Relaxed structures: InAs0.4375P0.5625/InP on GaP0.25Sb0.75(110)

Each layer is strained to the substrate's lattice, and an alloy is one quasirandom cell.

Bulk InAs0.4375P0.5625, strained in its (110) plane (7 As, 16 In and 9 P atoms), relaxed in r2SCAN+rVV10:
32
Lattice="8.4018 0 0 0 11.882 0 0 0 8.4753" pbc="T T T"
In 8.4 0.052 1.01
As 2.105 4.439 1.04
P 6.295 4.436 1.038
In 4.248 5.942 1.009
In 8.353 5.932 1.015
As 2.111 10.405 1.033
As 6.292 10.4 1.036
In 4.204 0.091 1.053
P 4.218 1.505 3.194
As 8.388 1.505 3.193
In 2.143 2.986 3.228
In 6.262 3.031 3.18
As 4.216 7.394 3.192
As 8.386 7.393 3.192
In 2.1 8.917 3.179
In 6.301 8.964 3.227
In 4.249 0.044 5.306
In 8.354 0.005 5.345
P 2.106 4.443 5.32
P 6.295 4.439 5.317
In 4.203 5.895 5.347
In 8.4 5.886 5.34
As 2.11 10.408 5.322
P 6.292 10.406 5.323
P 4.216 1.506 7.402
P 8.387 1.51 7.4
In 2.103 2.93 7.37
In 6.299 2.976 7.413
P 4.216 7.401 7.4
P 8.386 7.399 7.399
In 2.105 8.83 7.412
In 6.295 8.877 7.368

Bulk InP, strained in its (110) plane (InP), relaxed in r2SCAN+rVV10:
{"group": "Imm2", "cell": {"a": 4.135, "b": 4.201, "c": 5.941}, "sites": [["In", "2a", 0, 0, 0.2513], ["P", "2b", 0, 0.5, 0.4987]]}

A superlattice of the two layers (14 As, 64 In and 50 P atoms), relaxed in r2SCAN:
128
Lattice="8.4018 0 0 0 11.882 0 0 0 33.4898" pbc="T T T"
In 8.401 0.065 1.026
In 8.354 5.942 1.027
In 4.247 5.956 1.013
As 2.112 10.417 1.05
In 4.203 0.106 1.084
As 2.107 4.449 1.069
P 6.293 4.443 1.054
As 6.291 10.413 1.068
P 4.219 1.518 3.222
As 8.387 1.514 3.211
In 6.263 3.046 3.201
As 4.218 7.398 3.206
As 8.384 7.398 3.21
In 2.1 8.919 3.191
In 2.142 2.994 3.254
In 6.301 8.971 3.253
In 4.248 0.051 5.326
P 6.296 4.449 5.339
P 2.107 4.451 5.345
As 2.11 10.413 5.334
P 6.291 10.413 5.348
In 8.355 0.013 5.363
In 4.203 5.904 5.364
In 8.4 5.894 5.36
P 4.215 1.513 7.421
P 8.387 1.517 7.418
In 2.103 2.939 7.394
In 6.298 2.984 7.431
P 4.216 7.408 7.419
P 8.387 7.408 7.419
In 2.105 8.84 7.43
In 6.295 8.886 7.392
In 4.204 0.097 9.545
In 8.4 0.06 9.505
As 2.105 4.447 9.54
P 6.295 4.446 9.528
In 8.354 5.941 9.509
In 4.248 5.951 9.505
As 2.111 10.41 9.529
As 6.292 10.406 9.537
P 4.218 1.517 11.679
As 8.388 1.514 11.687
In 2.142 2.996 11.729
In 6.263 3.044 11.669
As 4.217 7.4 11.691
As 8.385 7.399 11.689
In 2.1 8.923 11.678
In 6.302 8.972 11.731
In 8.357 0.017 13.841
In 4.246 0.058 13.786
P 2.108 4.446 13.829
P 6.294 4.444 13.81
In 8.4 5.895 13.839
As 2.111 10.418 13.819
P 6.291 10.415 13.827
In 4.202 5.908 13.851
P 4.209 1.496 15.893
P 8.394 1.498 15.913
In 2.101 2.946 15.891
In 6.3 2.966 15.896
P 4.21 7.413 15.911
P 8.393 7.414 15.895
In 2.103 8.859 15.925
In 6.298 8.894 15.883
P 2.099 4.454 17.957
P 6.302 4.457 17.968
In 0 5.923 17.972
In 4.201 5.918 17.98
P 2.1 10.391 17.968
P 6.302 10.391 17.954
In -0.001 11.86 17.968
In 4.202 11.858 17.954
P 0.001 1.482 20.032
P 4.2 1.48 20.022
In 6.301 2.949 20.03
In 2.1 2.954 20.025
P 0.001 7.428 20.034
P 4.2 7.428 20.037
In 2.101 8.899 20.039
In 6.301 8.897 20.027
P 2.101 4.454 22.095
P 6.301 4.453 22.097
In 0 5.924 22.099
In 4.201 5.924 22.101
P 2.101 10.398 22.105
P 6.301 10.397 22.095
In 0 11.866 22.101
In 4.201 11.868 22.097
P 0 1.486 24.167
P 4.201 1.486 24.167
In 2.101 2.955 24.163
In 6.301 2.956 24.168
P 0 7.425 24.167
P 4.201 7.425 24.167
In 2.101 8.895 24.168
In 6.301 8.896 24.163
P 2.101 4.455 26.23
P 6.301 4.454 26.239
In 0 5.925 26.235
In 4.201 5.925 26.233
P 2.101 10.399 26.232
P 6.301 10.398 26.23
In 0 11.867 26.233
In 4.201 11.869 26.237
P 0 1.483 28.302
P 4.2 1.482 28.312
In 2.1 2.953 28.296
In 6.301 2.952 28.307
P 0 7.428 28.3
P 4.201 7.428 28.297
In 2.101 8.898 28.297
In 6.301 8.896 28.295
P 2.1 4.459 30.357
P 6.302 4.459 30.372
In -0.001 5.925 30.366
In 4.202 5.921 30.359
P 2.099 10.396 30.366
P 6.302 10.397 30.362
In 4.203 11.862 30.384
In 8.4 11.864 30.369
P 4.208 1.502 32.441
P 8.395 1.505 32.419
In 2.102 2.947 32.411
In 6.3 2.974 32.448
P 4.207 7.421 32.42
P 8.396 7.42 32.437
In 2.103 8.877 32.418
In 6.299 8.887 32.417
